Relaxed surfaces of Ag2STeRb2 (Pmma)

Miller indices refer to the conventional cell with roughly a = 6.5 Å, b = 6.5 Å, c = 8.0 Å. A slab's termination, or an adsorbate's site, needn't be the most stable one. Unless it was free, the lattice is the bulk crystal's, which may come from another functional.

A (001) slab (8 Ag, 8 Rb, 4 S and 4 Te atoms), relaxed in r2SCAN+rVV10:
24
Lattice="6.512 0 0 0 6.517 0 0 0 29.1722" pbc="T T F"
Rb 1.628 0 7.789
Rb 4.884 3.259 7.991
S 4.884 0 8.989
Te 1.628 3.259 9.02
Ag 0.004 1.426 10.61
Ag 3.252 1.426 10.61
Ag 0.004 5.091 10.61
Ag 3.252 5.091 10.61
Te 4.884 3.259 12.176
S 1.628 0 12.255
Rb 1.628 3.259 13.222
Rb 4.884 0 13.467
Rb 1.628 0 15.706
Rb 4.884 3.259 15.95
S 4.884 0 16.918
Te 1.628 3.259 16.996
Ag 3.26 1.426 18.563
Ag 6.508 1.426 18.563
Ag 3.26 5.091 18.563
Ag 6.508 5.091 18.563
S 1.628 0 20.183
Te 4.884 3.259 20.152
Rb 1.628 3.259 21.181
Rb 4.884 0 21.383

A (100) slab (16 Ag, 16 Rb, 8 S and 8 Te atoms), relaxed in r2SCAN+rVV10 with the first 20 atoms held:
48
Lattice="7.6897 0 0 0 13.0341 0 0 0 28.924" pbc="T T F"
S 1.583 0 12.834
Rb 4.898 0 12.834
Rb 2.532 3.259 12.834
Te 6.143 3.259 12.834
S 1.583 6.517 12.834
Rb 4.898 6.517 12.834
Rb 2.532 9.776 12.834
Te 6.143 9.776 12.834
Ag 0 1.442 14.462
Ag 0 5.075 14.462
Ag 0 7.959 14.462
Ag 0 11.592 14.462
Rb 2.791 0 16.09
S 6.106 0 16.09
Te 1.547 3.259 16.09
Rb 5.157 3.259 16.09
Rb 2.791 6.517 16.09
S 6.106 6.517 16.09
Te 1.547 9.776 16.09
Rb 5.157 9.776 16.09
S 5.792 0 8.128
Ag 7.612 1.405 8.61
Ag 7.612 11.629 8.61
Rb 5.295 3.594 8.854
Rb 5.295 9.44 8.854
Te 1.58 3.257 9.402
Rb 2.602 6.517 9.408
Te 1.58 9.777 9.402
Rb 2.999 0 9.548
S 5.92 6.517 9.834
Ag 7.644 5.072 11.103
Ag 7.644 7.962 11.103
Ag 0.168 1.569 11.388
Ag 0.168 11.465 11.388
Ag 7.521 4.948 17.536
Ag 7.521 8.086 17.536
Ag 0.046 1.445 17.821
Ag 0.046 11.589 17.821
S 1.769 0 19.09
Rb 4.691 6.517 19.376
Rb 5.088 0 19.516
Te 6.11 3.26 19.522
Te 6.11 9.774 19.522
Rb 2.395 2.923 20.07
Rb 2.395 10.111 20.07
Ag 0.078 5.112 20.314
Ag 0.078 7.922 20.314
S 1.898 6.517 20.796

A (102) slab (16 Ag, 16 Rb, 8 S and 8 Te atoms), relaxed in r2SCAN+rVV10 with the first 18 atoms held:
48
Lattice="6.517 0 0 0 15.1247 0 0 0 29.1433" pbc="T T F"
Te 3.259 1.721 12.412
Rb 3.259 9.403 12.614
Ag 1.442 3.91 12.916
Ag 5.075 3.91 12.916
Rb 3.259 13.541 13.219
Te 3.259 6.098 13.42
S 0 14.024 14.036
Rb 0 6.731 14.492
Ag 1.442 1.106 14.572
Ag 5.075 1.106 14.572
Rb 0 10.606 14.651
S 0 3.313 15.107
Te 3.259 11.239 15.723
Rb 3.259 3.795 15.925
Ag 1.442 13.427 16.227
Ag 5.075 13.427 16.227
Rb 3.259 7.934 16.53
Te 3.259 0.49 16.731
Rb 4.878 14.26 7.325
Rb 6.507 5.924 7.813
S 1.099 0.63 8.055
Te 3.25 7.114 8.591
Ag 1.998 13.81 8.956
Rb 2.816 3.185 9.303
Te 3.216 11.586 9.706
Ag 1.721 9.11 9.781
Ag 5.108 8.529 9.932
S 0.01 4.448 10.643
Ag 4.515 5.935 10.922
Ag 1.586 6.418 11.07
Rb 6.444 12.158 11.082
Rb 0.012 1.087 11.164
S 0.107 8.945 11.745
S 6.41 8.392 17.398
Rb 6.505 1.124 17.98
Rb 0.073 5.178 18.062
Ag 4.931 10.918 18.073
Ag 2.002 11.401 18.221
S 6.507 12.889 18.5
Ag 1.409 8.808 19.211
Te 3.301 5.75 19.437
Ag 4.796 8.226 19.362
Rb 3.701 14.152 19.84
Ag 4.519 3.526 20.187
Te 3.267 10.222 20.553
S 5.418 1.581 21.088
Rb 0.01 11.412 21.331
Rb 1.64 3.076 21.819

A (010) slab (16 Ag, 16 Rb, 8 S and 8 Te atoms), relaxed in r2SCAN+rVV10 with the first 20 atoms held:
48
Lattice="7.6897 0 0 0 13.024 0 0 0 28.9341" pbc="T T F"
Rb 2.532 1.628 12.651
Te 6.143 1.628 12.651
Te 1.547 4.884 12.651
Rb 5.157 4.884 12.651
Rb 2.532 8.14 12.651
Te 6.143 8.14 12.651
Te 1.547 11.396 12.651
Rb 5.157 11.396 12.651
Ag 0 0 14.467
Ag 0 3.256 14.467
Ag 0 6.512 14.467
Ag 0 9.768 14.467
S 1.583 1.628 15.909
Rb 4.898 1.628 15.909
Rb 2.791 4.884 15.909
S 6.106 4.884 15.909
S 1.583 8.14 15.909
Rb 4.898 8.14 15.909
Rb 2.791 11.396 15.909
S 6.106 11.396 15.909
S 5.904 11.396 8.022
Rb 1.444 4.884 8.198
Ag 7.623 9.827 8.35
Ag 7.623 12.965 8.35
Rb 4.929 1.958 8.977
Rb 4.929 7.81 8.977
Rb 2.867 11.396 9.084
S 1.521 1.532 9.185
S 1.521 8.236 9.185
S 6.156 4.884 9.445
Ag 7.676 3.242 10.721
Ag 7.676 6.526 10.721
Ag 0.195 0.233 11.043
Ag 0.195 9.535 11.043
Ag 7.56 3.018 17.256
Ag 7.56 6.75 17.256
Ag 7.657 9.927 17.499
Ag 7.657 12.865 17.499
Rb 4.807 4.884 19.048
Te 6.078 1.623 19.219
Te 6.078 8.145 19.219
Te 1.686 11.396 19.238
Rb 2.521 1.589 19.465
Rb 2.521 8.179 19.465
Ag 7.689 3.463 20.169
Ag 7.689 6.305 20.169
Rb 6.007 11.396 20.498
Te 1.968 4.884 21.165

A (001) slab (12 Ag, 12 Rb, 6 S and 6 Te atoms), relaxed in r2SCAN+rVV10 with the first 12 atoms held:
36
Lattice="6.512 0 0 0 6.517 0 0 0 36.8618" pbc="T T F"
Rb 1.628 0 15.64
Rb 4.884 3.259 15.899
S 4.884 0 16.848
Te 1.628 3.259 16.884
Ag 0 1.442 18.431
Ag 3.256 1.442 18.431
Ag 0 5.075 18.431
Ag 3.256 5.075 18.431
S 1.628 0 20.014
Te 4.884 3.259 19.977
Rb 1.628 3.259 20.963
Rb 4.884 0 21.222
Rb 1.628 0 7.723
Rb 4.884 3.259 7.92
S 4.884 0 8.915
Te 1.628 3.259 8.961
Ag 3.259 1.424 10.542
Ag 6.509 1.424 10.542
Ag 3.259 5.093 10.542
Ag 6.509 5.093 10.542
Te 4.884 3.259 12.107
S 1.628 0 12.18
Rb 1.628 3.259 13.133
Rb 4.884 0 13.399
Rb 1.628 0 23.463
Rb 4.884 3.259 23.728
S 4.884 0 24.682
Te 1.628 3.259 24.754
Ag 0.003 1.424 26.32
Ag 3.253 1.424 26.32
Ag 0.003 5.093 26.32
Ag 3.253 5.093 26.32
S 1.628 0 27.947
Te 4.884 3.259 27.901
Rb 1.628 3.259 28.942
Rb 4.884 0 29.139
